Relaxed structures: P-31c Ti3O(0001) on P-3m1 Mg3Sb2(10-11)

5 cells of Ti3O(0001) on 3 of Mg3Sb2(10-11), with [1-100] along [2-1-1-3]; the film is strained by +3.6% and −4.7% in the plane and +0.5% along its normal. The learned potential PET-MAD placed the film on the substrate, for up to three pairs of terminations. DFT then relaxed up to 6 Å on each side of the interface, with the rest of the substrate held and the rest of the film rigid, and the same atoms of each slab alone.

The interface (63 Mg, 30 O, 42 Sb and 90 Ti atoms), relaxed in r2SCAN+rVV10:
225
Lattice="2.2795 8.2143 0 -13.6772 0 0 0 0 50.4" pbc="T T F"
Mg -9.121 1.534 6.817
Mg -4.562 1.534 6.817
Mg -0.003 1.534 6.817
Sb -11.401 3.074 7.187
Sb -6.842 3.074 7.187
Sb -2.283 3.074 7.187
Sb -11.401 7.112 7.829
Sb -6.842 7.112 7.829
Sb -2.283 7.112 7.829
Mg -9.119 5.121 7.872
Mg -4.56 5.121 7.872
Mg -0.001 5.121 7.872
Mg -11.402 0.375 8.667
Mg -6.842 0.375 8.667
Mg -2.283 0.375 8.667
Mg -11.396 3.335 10.018
Mg -6.837 3.335 10.018
Mg -2.277 3.335 10.018
Sb -9.12 4.881 10.744
Sb -4.561 4.881 10.744
Sb -0.001 4.881 10.744
Mg -11.394 6.996 10.951
Mg -6.835 6.996 10.951
Mg -2.276 6.996 10.951
Sb -11.398 0.794 11.45
Sb -6.839 0.794 11.45
Sb -2.28 0.794 11.45
Mg -9.118 2.308 12.121
Mg -4.559 2.308 12.121
Mg 0 2.308 12.121
Mg -9.118 5.255 13.507
Mg -4.559 5.255 13.507
Mg 0 5.255 13.507
Sb -11.398 6.769 14.178
Sb -6.839 6.769 14.178
Sb -2.28 6.769 14.178
Mg -11.398 0.623 14.545
Mg -6.839 0.623 14.545
Mg -2.28 0.623 14.545
Sb -9.118 2.692 14.912
Sb -4.559 2.692 14.912
Sb 0 2.692 14.912
Mg -11.398 4.206 15.583
Mg -6.839 4.206 15.583
Mg -2.28 4.206 15.583
Mg -11.398 7.153 16.97
Mg -6.839 7.153 16.97
Mg -2.28 7.153 16.97
Sb -11.398 0.453 17.64
Sb -6.839 0.453 17.64
Sb -2.28 0.453 17.64
Mg -9.118 2.521 18.008
Mg -4.559 2.521 18.008
Mg 0 2.521 18.008
Sb -11.398 4.589 18.375
Sb -6.839 4.589 18.375
Sb -2.28 4.589 18.375
Mg -9.118 6.104 19.045
Mg -4.559 6.104 19.045
Mg 0 6.104 19.045
Mg -11.398 0.836 20.432
Mg -6.839 0.836 20.432
Mg -2.28 0.836 20.432
Sb -9.118 2.35 21.103
Sb -4.559 2.35 21.103
Sb 0 2.35 21.103
Mg -11.398 4.419 21.47
Mg -6.839 4.419 21.47
Mg -2.28 4.419 21.47
Sb -9.118 6.487 21.837
Sb -4.559 6.487 21.837
Sb 0 6.487 21.837
Mg -11.398 8.002 22.508
Mg -6.839 8.002 22.508
Mg -2.28 8.002 22.508
Mg -9.118 2.734 23.894
Mg -4.559 2.734 23.894
Mg 0 2.734 23.894
Sb -2.297 4.221 24.548
Sb -11.391 4.203 24.647
Sb -6.853 4.257 24.66
Mg -0.073 6.338 24.696
Mg -9.026 6.321 24.764
Mg -4.564 6.263 24.804
Sb -9.06 0.064 25.285
Sb 0.022 0.119 25.321
Sb -4.577 0.13 25.389
Mg -11.334 1.656 25.975
Mg -6.883 1.716 25.952
Mg -2.285 1.688 26.022
Mg -11.548 5.889 26.94
Mg -1.867 5.112 27.187
Mg -6.941 4.745 27.503
Mg -6.409 7.8 28.256
Mg 0.003 0.337 28.421
Sb -4.413 5.604 28.389
Mg -2.844 8.052 28.394
Mg -4.483 2.747 28.523
Mg -9.791 3.762 28.521
Sb -9.065 6.399 28.458
Sb -1.718 2.621 28.611
Mg 0.869 3.853 28.643
Sb -11.063 1.417 28.732
Sb -7.315 2.21 28.717
Sb -0.12 6.768 28.698
Ti -9.057 0.949 30.846
Ti -2.561 4.562 30.755
Ti -5.453 4.185 30.9
Ti -10.538 5.699 30.866
Ti -7.468 6.37 30.914
Ti -4.728 6.956 30.891
Ti -12.019 0.144 30.992
Ti -5.963 1.346 30.998
Ti -3.239 1.808 31.034
Ti -0.311 2.334 30.981
Ti -8.278 3.673 31.024
Ti -1.769 7.406 30.996
Ti 1.148 7.853 31.04
Ti -11.222 3.07 31.051
Ti 0.346 5.146 31.113
Ti -7.587 0.285 33.088
Ti -6.688 2.926 33.137
Ti -3.944 3.519 33.077
Ti -8.972 5.256 33.091
Ti -3.091 6.162 33.053
Ti -8.068 7.907 33.123
Ti -1.689 1.25 33.198
Ti -12.575 1.884 33.162
Ti -9.611 2.44 33.197
Ti -1.025 3.983 33.178
Ti -11.738 4.596 33.231
Ti -6.021 5.674 33.186
Ti -0.293 6.809 33.175
Ti -11.013 7.306 33.242
Ti -4.641 0.706 33.268
O -0.031 0.754 34.444
O -7.948 1.906 34.413
O -5.051 2.411 34.422
O 0.692 3.516 34.442
O -10.047 4.071 34.426
O -4.311 5.164 34.383
O -1.433 5.656 34.402
O -9.301 6.843 34.423
O -6.422 7.352 34.391
O -2.947 0.222 34.454
Ti -3.352 1.9 35.647
Ti -8.349 3.57 35.634
Ti -4.708 6.84 35.61
Ti -12.007 0.262 35.654
Ti -9.077 0.758 35.708
Ti -6.308 1.382 35.677
Ti -0.426 2.377 35.735
Ti -11.305 3.014 35.682
Ti -5.436 4.039 35.709
Ti -2.671 4.645 35.667
Ti 0.283 5.172 35.658
Ti -10.438 5.681 35.722
Ti -7.659 6.316 35.671
Ti -1.805 7.29 35.723
Ti 0.992 7.92 35.69
Ti -7.569 0.161 37.904
Ti -4.774 0.772 37.872
Ti -1.836 1.268 37.928
Ti -12.584 1.804 37.904
Ti -9.789 2.415 37.872
Ti -6.851 2.911 37.928
Ti -3.922 3.446 37.904
Ti -1.127 4.058 37.872
Ti -11.866 4.554 37.928
Ti -8.937 5.089 37.904
Ti -6.142 5.7 37.872
Ti -3.204 6.197 37.928
Ti -0.274 6.732 37.904
Ti -11.157 7.343 37.872
Ti -8.219 7.84 37.928
O -0.144 0.747 39.168
O -10.931 1.282 39.16
O -5.159 2.39 39.168
O -2.269 2.925 39.16
O -10.174 4.033 39.168
O -7.284 4.567 39.16
O -1.512 5.676 39.168
O 1.378 6.21 39.16
O -6.527 7.319 39.168
O -3.637 7.853 39.16
Ti -12.171 0.234 40.421
Ti -9.243 0.773 40.364
Ti -6.32 1.266 40.424
Ti -3.509 1.877 40.421
Ti -0.581 2.416 40.364
Ti -11.335 2.909 40.424
Ti -8.524 3.52 40.421
Ti -5.596 4.058 40.364
Ti -2.673 4.551 40.424
Ti 0.139 5.163 40.421
Ti -10.611 5.701 40.364
Ti -7.688 6.194 40.424
Ti -4.876 6.806 40.421
Ti -1.949 7.344 40.364
Ti 0.975 7.837 40.424
Ti -7.755 0.216 42.661
Ti -4.735 0.74 42.698
Ti -1.853 1.216 42.655
Ti -12.77 1.859 42.661
Ti -9.75 2.382 42.698
Ti -6.868 2.859 42.655
Ti -4.108 3.501 42.661
Ti -1.088 4.025 42.698
Ti -11.883 4.502 42.655
Ti -9.123 5.144 42.661
Ti -6.103 5.668 42.698
Ti -3.22 6.144 42.655
Ti -0.461 6.787 42.661
Ti -11.118 7.311 42.698
Ti -8.235 7.787 42.655
O -3.15 0.194 43.627
O -0.268 0.69 43.622
O -8.165 1.837 43.627
O -5.283 2.333 43.622
O 0.498 3.48 43.627
O -10.298 3.975 43.622
O -4.517 5.123 43.627
O -1.636 5.618 43.622
O -9.532 6.766 43.627
O -6.651 7.261 43.622

The strained slab of P-31c Ti3O(0001) alone (30 O and 90 Ti atoms), relaxed in r2SCAN+rVV10:
120
Lattice="2.2795 8.2143 0 -13.6772 0 0 0 0 25.92" pbc="T T F"
Ti -9.153 0.84 6.602
Ti -6.149 1.359 6.637
Ti -0.491 2.481 6.601
Ti -11.163 3.001 6.638
Ti -5.506 4.123 6.601
Ti -2.502 4.646 6.637
Ti -10.521 5.766 6.601
Ti -7.517 6.29 6.638
Ti -1.86 7.41 6.601
Ti 1.145 7.931 6.637
Ti -11.952 0.204 6.673
Ti -3.289 1.849 6.673
Ti -8.307 3.494 6.673
Ti 0.359 5.135 6.673
Ti -4.656 6.776 6.673
Ti -7.601 0.249 8.757
Ti -1.71 1.267 8.832
Ti -12.616 1.892 8.757
Ti -6.725 2.91 8.83
Ti -3.954 3.535 8.757
Ti -11.739 4.553 8.832
Ti -8.969 5.179 8.757
Ti -3.077 6.196 8.832
Ti -0.307 6.821 8.757
Ti -8.092 7.84 8.832
Ti -4.649 0.734 8.88
Ti -9.663 2.377 8.88
Ti -1.001 4.02 8.879
Ti -6.017 5.662 8.88
Ti -11.032 7.305 8.88
O -2.957 0.227 10.089
O -0.049 0.756 10.084
O -7.972 1.87 10.089
O -5.064 2.4 10.084
O 0.69 3.513 10.089
O -10.079 4.043 10.084
O -4.325 5.156 10.089
O -1.417 5.685 10.084
O -9.34 6.799 10.089
O -6.432 7.328 10.084
Ti -12.031 0.253 11.312
Ti -6.32 1.358 11.343
Ti -3.368 1.895 11.312
Ti -11.335 3.001 11.343
Ti -8.383 3.539 11.312
Ti -2.673 4.644 11.343
Ti 0.279 5.181 11.312
Ti -7.688 6.287 11.343
Ti -4.735 6.824 11.312
Ti 0.974 7.93 11.343
Ti -9.103 0.734 11.387
Ti -0.441 2.377 11.387
Ti -5.456 4.019 11.387
Ti -10.471 5.662 11.387
Ti -1.809 7.305 11.387
Ti -4.795 0.76 13.537
Ti -9.809 2.403 13.537
Ti -1.147 4.046 13.537
Ti -6.162 5.689 13.537
Ti -11.177 7.332 13.537
Ti -7.589 0.149 13.569
Ti -1.856 1.257 13.593
Ti -12.604 1.792 13.569
Ti -6.871 2.899 13.593
Ti -3.942 3.435 13.569
Ti -11.886 4.542 13.593
Ti -8.957 5.077 13.569
Ti -3.224 6.185 13.593
Ti -0.294 6.72 13.569
Ti -8.239 7.828 13.593
O -0.164 0.736 14.833
O -10.951 1.27 14.825
O -5.179 2.378 14.833
O -2.289 2.913 14.825
O -10.194 4.021 14.833
O -7.304 4.556 14.825
O -1.532 5.664 14.833
O 1.358 6.199 14.825
O -6.547 7.307 14.833
O -3.657 7.841 14.825
Ti -9.263 0.761 16.029
Ti -0.601 2.404 16.029
Ti -5.616 4.047 16.029
Ti -10.631 5.689 16.029
Ti -1.969 7.332 16.029
Ti -12.191 0.223 16.086
Ti -6.34 1.254 16.089
Ti -3.529 1.865 16.086
Ti -11.355 2.897 16.089
Ti -8.544 3.508 16.086
Ti -2.693 4.54 16.089
Ti 0.119 5.151 16.086
Ti -7.708 6.182 16.089
Ti -4.896 6.794 16.086
Ti 0.955 7.825 16.089
Ti -7.775 0.204 18.326
Ti -1.873 1.204 18.32
Ti -12.79 1.847 18.326
Ti -6.888 2.847 18.32
Ti -4.128 3.49 18.326
Ti -11.903 4.49 18.32
Ti -9.143 5.132 18.326
Ti -3.241 6.133 18.32
Ti -0.481 6.775 18.326
Ti -8.255 7.775 18.32
Ti -4.755 0.728 18.363
Ti -9.77 2.371 18.363
Ti -1.108 4.013 18.363
Ti -6.123 5.656 18.363
Ti -11.138 7.299 18.363
O -3.17 0.182 19.292
O -0.288 0.678 19.287
O -8.185 1.825 19.292
O -5.303 2.321 19.287
O 0.478 3.468 19.292
O -10.318 3.964 19.287
O -4.537 5.111 19.292
O -1.656 5.606 19.287
O -9.552 6.754 19.292
O -6.671 7.249 19.287

The interface (63 Mg, 30 O, 42 Sb and 90 Ti atoms), relaxed in r2SCAN+rVV10:
225
Lattice="2.2795 8.2143 0 -13.6772 0 0 0 0 50.4" pbc="T T F"
Mg -9.121 1.534 6.643
Mg -4.562 1.534 6.643
Mg -0.003 1.534 6.643
Sb -11.401 3.074 7.012
Sb -6.842 3.074 7.012
Sb -2.283 3.074 7.012
Mg -9.119 5.121 7.697
Mg -4.56 5.121 7.697
Mg -0.001 5.121 7.697
Sb -11.401 7.112 7.654
Sb -6.842 7.112 7.654
Sb -2.283 7.112 7.654
Mg -11.402 0.375 8.492
Mg -6.842 0.375 8.492
Mg -2.283 0.375 8.492
Mg -11.396 3.335 9.843
Mg -6.837 3.335 9.843
Mg -2.277 3.335 9.843
Sb -9.12 4.881 10.569
Sb -4.561 4.881 10.569
Sb -0.001 4.881 10.569
Mg -11.394 6.996 10.777
Mg -6.835 6.996 10.777
Mg -2.276 6.996 10.777
Sb -11.398 0.794 11.275
Sb -6.839 0.794 11.275
Sb -2.28 0.794 11.275
Mg -9.118 2.308 11.946
Mg -4.559 2.308 11.946
Mg 0 2.308 11.946
Mg -9.118 5.255 13.332
Mg -4.559 5.255 13.332
Mg 0 5.255 13.332
Sb -11.398 6.769 14.003
Sb -6.839 6.769 14.003
Sb -2.28 6.769 14.003
Mg -11.398 0.623 14.37
Mg -6.839 0.623 14.37
Mg -2.28 0.623 14.37
Sb -9.118 2.692 14.737
Sb -4.559 2.692 14.737
Sb 0 2.692 14.737
Mg -11.398 4.206 15.408
Mg -6.839 4.206 15.408
Mg -2.28 4.206 15.408
Mg -11.398 7.153 16.795
Mg -6.839 7.153 16.795
Mg -2.28 7.153 16.795
Sb -11.398 0.453 17.465
Sb -6.839 0.453 17.465
Sb -2.28 0.453 17.465
Mg -9.118 2.521 17.832
Mg -4.559 2.521 17.832
Mg 0 2.521 17.832
Sb -11.398 4.589 18.2
Sb -6.839 4.589 18.2
Sb -2.28 4.589 18.2
Mg -9.118 6.104 18.87
Mg -4.559 6.104 18.87
Mg 0 6.104 18.87
Mg -11.398 0.836 20.257
Mg -6.839 0.836 20.257
Mg -2.28 0.836 20.257
Sb -9.118 2.35 20.928
Sb -4.559 2.35 20.928
Sb 0 2.35 20.928
Mg -11.398 4.419 21.295
Mg -6.839 4.419 21.295
Mg -2.28 4.419 21.295
Sb -9.118 6.487 21.662
Sb -4.559 6.487 21.662
Sb 0 6.487 21.662
Mg -11.398 8.002 22.333
Mg -6.839 8.002 22.333
Mg -2.28 8.002 22.333
Mg -9.118 2.734 23.719
Mg -4.559 2.734 23.719
Mg 0 2.734 23.719
Sb -6.84 4.192 24.423
Sb -11.401 4.248 24.469
Sb -2.294 4.228 24.508
Mg -9.231 6.372 24.586
Mg -4.398 6.351 24.558
Mg -0.005 6.261 24.722
Sb -4.535 0.092 25.064
Sb -9.129 0.172 25.074
Sb -0.014 0.168 25.251
Mg -6.807 1.648 25.802
Mg -2.351 1.665 25.824
Mg -11.401 1.72 25.915
Mg -6.773 5.881 26.614
Mg -11.133 5.02 27.235
Mg -2.477 4.679 27.332
Mg -2.066 7.8 28.04
Mg -9.254 0.367 28.141
Mg -0.121 2.874 28.244
Mg -5.197 3.657 28.241
Sb -0.016 5.7 28.215
Sb -4.579 6.351 28.273
Sb -8.897 6.483 28.29
Mg 1.845 7.937 28.435
Sb -6.672 1.427 28.565
Sb -2.877 2.018 28.573
Sb -11.061 2.55 28.596
Mg -8.416 3.679 28.611
O -1.995 7.397 30.014
O -9.256 0.522 30.112
O -5.527 3.987 30.137
O -0.352 2.58 30.153
O -10.785 5.651 30.183
Ti -0.351 6.835 30.992
Ti -7.632 0.201 31.11
Ti -4.581 0.748 31.105
Ti -1.636 1.278 31.117
Ti -12.581 1.784 31.139
Ti -9.628 2.256 31.127
Ti -3.914 3.526 31.12
Ti -9.089 5.116 31.088
Ti -5.971 5.592 31.134
Ti -3.13 6.211 31.126
Ti -6.825 2.919 31.166
Ti -0.965 4.062 31.204
Ti -11.826 4.489 31.189
Ti -11.039 7.245 31.219
Ti -8.176 7.711 31.199
Ti -3.111 0.111 33.35
Ti -11.069 1.22 33.293
Ti -5.198 2.296 33.313
Ti -2.405 2.895 33.282
Ti -10.233 3.904 33.327
Ti -7.448 4.554 33.273
Ti -1.575 5.598 33.328
Ti 1.188 6.159 33.274
Ti -6.558 7.212 33.338
Ti -3.773 7.834 33.259
Ti -0.185 0.632 33.364
Ti -8.125 1.737 33.397
Ti 0.513 3.358 33.425
Ti -4.488 5.036 33.388
Ti -9.511 6.645 33.417
O -12.2 0.109 34.608
O -6.428 1.235 34.594
O -3.542 1.757 34.582
O -11.447 2.861 34.606
O -8.556 3.404 34.588
O -2.79 4.521 34.594
O 0.089 5.043 34.6
O -7.803 6.159 34.602
O -4.899 6.697 34.589
O 0.849 7.799 34.595
Ti -4.782 0.706 35.848
Ti -1.856 1.242 35.829
Ti -9.797 2.349 35.848
Ti -6.871 2.884 35.829
Ti -1.135 3.992 35.848
Ti -11.886 4.527 35.829
Ti -6.15 5.635 35.848
Ti -3.224 6.17 35.829
Ti -11.165 7.278 35.848
Ti -8.239 7.813 35.829
Ti -7.579 0.099 35.889
Ti -12.594 1.742 35.889
Ti -3.932 3.384 35.889
Ti -8.947 5.027 35.889
Ti -0.285 6.67 35.889
Ti -3.203 0.148 38.049
Ti -8.218 1.79 38.049
Ti 0.445 3.433 38.049
Ti -4.57 5.076 38.049
Ti -9.585 6.719 38.049
Ti -0.264 0.644 38.104
Ti -11.012 1.179 38.08
Ti -5.279 2.287 38.104
Ti -2.35 2.822 38.08
Ti -10.294 3.93 38.104
Ti -7.365 4.465 38.08
Ti -1.632 5.573 38.104
Ti 1.297 6.108 38.08
Ti -6.647 7.215 38.104
Ti -3.718 7.751 38.08
O -12.248 0.125 39.345
O -9.362 0.654 39.334
O -3.586 1.768 39.345
O -0.7 2.297 39.334
O -8.6 3.411 39.345
O -5.714 3.94 39.334
O 0.062 5.054 39.345
O -10.729 5.583 39.334
O -4.953 6.697 39.345
O -2.067 7.226 39.334
Ti -7.678 0.145 40.554
Ti -4.749 0.641 40.59
Ti -1.942 1.244 40.602
Ti -12.693 1.787 40.554
Ti -9.764 2.284 40.59
Ti -6.957 2.887 40.602
Ti -4.031 3.43 40.554
Ti -1.102 3.927 40.59
Ti -11.972 4.53 40.602
Ti -9.046 5.073 40.554
Ti -6.117 5.569 40.59
Ti -3.31 6.173 40.602
Ti -0.384 6.716 40.554
Ti -11.132 7.212 40.59
Ti -8.325 7.816 40.602
Ti -3.284 0.123 42.808
Ti -0.273 0.591 42.789
Ti -11.186 1.174 42.773
Ti -8.299 1.766 42.808
Ti -5.288 2.233 42.789
Ti -2.523 2.816 42.773
Ti 0.363 3.409 42.808
Ti -10.303 3.876 42.789
Ti -7.538 4.459 42.773
Ti -4.651 5.052 42.808
Ti -1.641 5.519 42.789
Ti 1.124 6.102 42.773
Ti -9.666 6.695 42.808
Ti -6.656 7.162 42.789
Ti -3.891 7.745 42.773
O -12.392 0.071 43.8
O -3.729 1.714 43.8
O -8.744 3.357 43.8
O -0.082 5 43.8
O -5.097 6.643 43.8

The strained slab of P-31c Ti3O(0001) alone (30 O and 90 Ti atoms), relaxed in r2SCAN+rVV10:
120
Lattice="2.2795 8.2143 0 -13.6772 0 0 0 0 26.88" pbc="T T F"
O -9.237 0.72 6.61
O -0.574 2.363 6.61
O -5.59 4.006 6.61
O -10.605 5.649 6.61
O -1.942 7.292 6.61
Ti -7.654 0.211 7.558
Ti -4.63 0.674 7.607
Ti -1.774 1.248 7.646
Ti -12.669 1.854 7.558
Ti -9.645 2.316 7.607
Ti -6.788 2.891 7.646
Ti -4.007 3.497 7.558
Ti -0.982 3.959 7.607
Ti -11.803 4.533 7.646
Ti -9.022 5.139 7.558
Ti -5.997 5.602 7.607
Ti -3.141 6.177 7.646
Ti -0.359 6.783 7.558
Ti -11.012 7.245 7.606
Ti -8.156 7.819 7.646
Ti -0.206 0.652 9.801
Ti -11.089 1.252 9.752
Ti -5.221 2.295 9.802
Ti -2.427 2.895 9.752
Ti -10.236 3.938 9.802
Ti -7.442 4.538 9.752
Ti -1.574 5.581 9.802
Ti 1.22 6.181 9.752
Ti -6.589 7.224 9.801
Ti -3.795 7.824 9.752
Ti -3.135 0.102 9.864
Ti -8.15 1.745 9.864
Ti 0.513 3.388 9.864
Ti -4.502 5.03 9.864
Ti -9.517 6.673 9.864
O -12.218 0.125 11.068
O -6.451 1.239 11.073
O -3.556 1.768 11.068
O -11.466 2.882 11.073
O -8.571 3.411 11.068
O -2.804 4.525 11.073
O 0.092 5.054 11.068
O -7.819 6.168 11.073
O -4.923 6.697 11.068
O 0.843 7.811 11.073
Ti -4.799 0.715 12.322
Ti -1.873 1.25 12.303
Ti -9.814 2.358 12.322
Ti -6.888 2.893 12.303
Ti -1.152 4.001 12.322
Ti -11.903 4.536 12.303
Ti -6.167 5.644 12.322
Ti -3.24 6.179 12.303
Ti -11.182 7.286 12.322
Ti -8.255 7.822 12.303
Ti -7.596 0.107 12.362
Ti -12.611 1.75 12.362
Ti -3.948 3.393 12.362
Ti -8.963 5.036 12.362
Ti -0.301 6.679 12.362
Ti -3.219 0.156 14.522
Ti -8.234 1.799 14.522
Ti 0.428 3.442 14.522
Ti -4.587 5.085 14.522
Ti -9.602 6.728 14.522
Ti -0.281 0.653 14.578
Ti -11.029 1.188 14.554
Ti -5.296 2.296 14.578
Ti -2.367 2.831 14.554
Ti -10.311 3.939 14.578
Ti -7.382 4.474 14.554
Ti -1.649 5.582 14.578
Ti 1.281 6.116 14.554
Ti -6.664 7.224 14.578
Ti -3.734 7.759 14.554
O -12.264 0.134 15.819
O -9.378 0.663 15.808
O -3.602 1.777 15.819
O -0.716 2.306 15.808
O -8.617 3.42 15.819
O -5.731 3.949 15.808
O 0.045 5.062 15.819
O -10.746 5.592 15.808
O -4.97 6.705 15.819
O -2.084 7.234 15.808
Ti -7.695 0.153 17.027
Ti -12.71 1.796 17.027
Ti -4.048 3.439 17.027
Ti -9.062 5.082 17.027
Ti -0.4 6.725 17.027
Ti -4.766 0.65 17.063
Ti -1.959 1.253 17.076
Ti -9.781 2.293 17.063
Ti -6.974 2.896 17.076
Ti -1.119 3.936 17.063
Ti -11.989 4.539 17.076
Ti -6.134 5.578 17.063
Ti -3.327 6.182 17.076
Ti -11.149 7.221 17.063
Ti -8.342 7.824 17.076
Ti -11.202 1.183 19.247
Ti -2.54 2.825 19.247
Ti -7.555 4.468 19.247
Ti 1.107 6.111 19.247
Ti -3.908 7.754 19.247
Ti -3.3 0.132 19.282
Ti -0.29 0.599 19.263
Ti -8.315 1.775 19.282
Ti -5.305 2.242 19.263
Ti 0.347 3.418 19.282
Ti -10.32 3.885 19.263
Ti -4.668 5.061 19.282
Ti -1.658 5.528 19.263
Ti -9.683 6.704 19.282
Ti -6.673 7.171 19.263
O -12.408 0.08 20.274
O -3.746 1.723 20.274
O -8.761 3.366 20.274
O -0.099 5.009 20.274
O -5.114 6.652 20.274
